Relaxed crystal structures

Sc4Al2O (I4/mmm), relaxed in r2SCAN:
{"group": "I4/mmm", "cell": {"a": 4.26, "c": 14.964}, "sites": [["Sc", "4c", 0, 0.5, 0], ["Sc", "4e", 0, 0, 0.1616], ["Al", "4e", 0, 0, 0.3614], ["O", "2a", 0, 0, 0]]}
